Relaxed point defects in Mg2TeSe (P-6m2)

Each is one defect in a periodic cell, named by the atoms that it adds and removes. Nearby atoms may have rearranged, and its site needn't be the most stable one. Unless it was free, the lattice is the bulk crystal's, which may come from another functional.

One Te vacancy (Mg48Se24Te23, charge +2), relaxed in r2SCAN+rVV10:
95
Lattice="0 0 13.3005 12.0398 6.9512 0 0 13.9023 0" pbc="T T T"
Te 3.92 2.322 0
Te 1.963 5.716 0.001
Te 6.012 5.792 0.001
Te 10.081 5.865 -0.001
Te 4.011 9.271 0
Te 8.112 9.278 0.001
Te 6.02 12.743 0
Te 10.074 12.662 0.002
Te 1.955 12.823 0.001
Te 8.023 16.219 0
Te 12.035 16.225 0
Mg 6.021 3.478 1.751
Mg 8.016 6.947 1.754
Mg 4.015 6.956 1.753
Mg 2.006 10.425 1.752
Mg 6.014 10.43 1.754
Mg 4.02 13.899 1.756
Mg 8.023 13.906 1.752
Mg 12.038 13.914 1.756
Mg 10.03 17.375 1.753
Mg 2.166 3.571 1.891
Mg 9.871 10.52 1.89
Mg 12.037 20.669 1.89
Se 1.957 1.189 3.267
Se -0.001 4.58 3.266
Se 2.012 8.097 3.317
Se 6.029 8.122 3.318
Se 10.08 8.138 3.266
Se 3.997 11.59 3.319
Se 10.028 15.046 3.319
Se 6.007 15.075 3.317
Se 8.041 18.542 3.318
Se 4.055 4.659 3.371
Se 7.985 11.611 3.37
Se 12.038 18.49 3.371
Mg 8.014 6.946 4.904
Mg -0.001 6.968 4.905
Mg 4.017 6.967 4.918
Mg 12.038 6.96 4.95
Mg 2.016 10.417 4.918
Mg 6.003 10.425 4.918
Mg 4.024 13.897 4.905
Mg 8.021 13.919 4.918
Mg 6.034 17.377 4.918
Mg 10.021 17.368 4.918
Mg 2.001 3.474 4.95
Mg 10.038 10.426 4.95
Te 4.012 9.27 6.65
Te 1.989 5.798 6.651
Te 6.02 5.795 6.651
Te 10.021 5.806 6.65
Te 8.028 9.255 6.65
Te 12.038 9.271 6.652
Te 6.017 12.745 6.65
Te 10.047 12.749 6.652
Te 2.013 12.758 6.651
Te 4.008 16.206 6.651
Te 8.024 16.222 6.652
Te 12.038 16.22 6.651
Mg -0.001 0.008 8.352
Mg 2.001 3.475 8.352
Mg 8.014 6.946 8.397
Mg -0.001 6.968 8.397
Mg 4.017 6.967 8.384
Mg 2.016 10.417 8.383
Mg 6.003 10.425 8.383
Mg 10.036 10.424 8.352
Mg 4.025 13.897 8.396
Mg 8.02 13.919 8.384
Mg 6.034 17.377 8.384
Mg 10.021 17.368 8.383
Se 4.053 4.66 9.931
Se 0 11.539 9.931
Se 7.983 11.61 9.931
Se 1.957 1.187 10.035
Se -0.001 4.58 10.036
Se 2.01 8.095 9.984
Se 6.03 8.122 9.984
Se 10.079 8.139 10.035
Se 3.995 11.591 9.983
Se 10.027 15.047 9.982
Se 6.008 15.074 9.985
Se 8.04 18.54 9.983
Mg 2.165 3.57 11.411
Mg 9.87 10.521 11.411
Mg 12.038 20.669 11.412
Mg 8.016 6.948 11.547
Mg 4.014 6.955 11.55
Mg 2.006 10.425 11.55
Mg 6.014 10.43 11.548
Mg 4.019 13.899 11.546
Mg 8.023 13.906 11.549
Mg 12.037 13.914 11.546
Mg 10.03 17.374 11.547
Mg 6.021 3.478 11.55

One Mg vacancy (Mg47Se24Te24, charge -2), relaxed in r2SCAN+rVV10:
95
Lattice="0 0 13.3005 12.0398 6.9512 0 0 13.9023 0" pbc="T T T"
Te 2.009 5.784 0.013
Te 6.029 5.799 0.011
Te 4.009 9.27 0.012
Te 6.016 12.748 0.012
Te 10.033 12.738 0.01
Te 8.036 16.221 0.011
Mg 1.966 3.4 1.732
Mg 6.025 3.477 1.745
Mg 0.002 6.947 1.745
Mg 4.015 6.95 1.747
Mg 8.115 6.952 1.731
Mg 6.019 10.428 1.746
Mg 10.074 10.355 1.731
Mg 1.967 10.5 1.732
Mg 3.934 13.904 1.731
Mg 8.028 13.902 1.746
Mg 10.079 17.448 1.731
Se 0 4.622 3.326
Se 4.028 4.641 3.32
Se 2.01 8.093 3.32
Se 6.009 8.116 3.319
Se 4.006 11.59 3.326
Se 8.016 11.594 3.319
Se 10.035 15.045 3.319
Se 6.035 15.067 3.32
Se 8.039 18.541 3.326
Se 9.936 8.167 3.361
Se 0.003 11.469 3.361
Se 2.108 15.117 3.362
Mg 0 -0.001 4.455
Mg 2.038 3.446 4.9
Mg 6.033 3.482 4.895
Mg 0.003 6.937 4.894
Mg 4.016 6.951 4.892
Mg 8.038 6.991 4.9
Mg 1.969 10.414 4.9
Mg 6.01 10.433 4.894
Mg 10.004 10.397 4.899
Mg 4.005 13.942 4.9
Mg 8.029 13.902 4.892
Mg 10.076 17.365 4.899
Te 0.001 2.282 6.609
Te 2.016 5.786 6.641
Te 6.023 5.801 6.642
Te 4.007 9.264 6.642
Te 10.028 12.738 6.642
Te 1.977 12.761 6.61
Te 6.02 12.754 6.641
Te 8.038 16.215 6.642
Te 10.067 19.712 6.607
Te 0.002 9.23 6.694
Te 7.995 9.287 6.694
Te 4.046 16.236 6.695
Mg 0.002 0 8.375
Mg 1.983 3.457 8.38
Mg 0.003 6.944 8.403
Mg 8.058 6.938 8.38
Mg 4.015 6.951 8.405
Mg 6.016 10.43 8.403
Mg 10.06 10.408 8.38
Mg 2.006 10.457 8.38
Mg 3.987 13.888 8.38
Mg 8.029 13.902 8.404
Mg 6.028 17.381 8.403
Mg 10.039 17.408 8.38
Se 0.002 4.659 9.943
Se 4.038 11.571 9.943
Se 8.009 18.524 9.943
Se 4.006 4.636 9.982
Se 2.016 8.116 9.982
Se 6.025 8.099 9.982
Se 10.039 8.108 9.958
Se 0.003 11.588 9.958
Se 8.039 11.587 9.981
Se 2.005 15.058 9.959
Se 6.019 15.05 9.981
Se 10.029 15.068 9.981
Mg 1.954 3.464 11.567
Mg 6.021 3.475 11.561
Mg 8.066 6.909 11.567
Mg 0.003 6.953 11.562
Mg 4.014 6.95 11.563
Mg 6.023 10.424 11.561
Mg 10.087 10.417 11.566
Mg 2.027 10.479 11.567
Mg 3.98 13.861 11.567
Mg 8.028 13.902 11.562
Mg 10.019 17.428 11.567
Mg 0.002 0 11.652
Te 4.025 2.322 13.276
Te 0.002 9.257 13.276
Te 8.019 9.274 13.276
Te 12.038 9.257 13.27
Te 1.999 12.75 13.27
Te 10.047 19.699 13.271
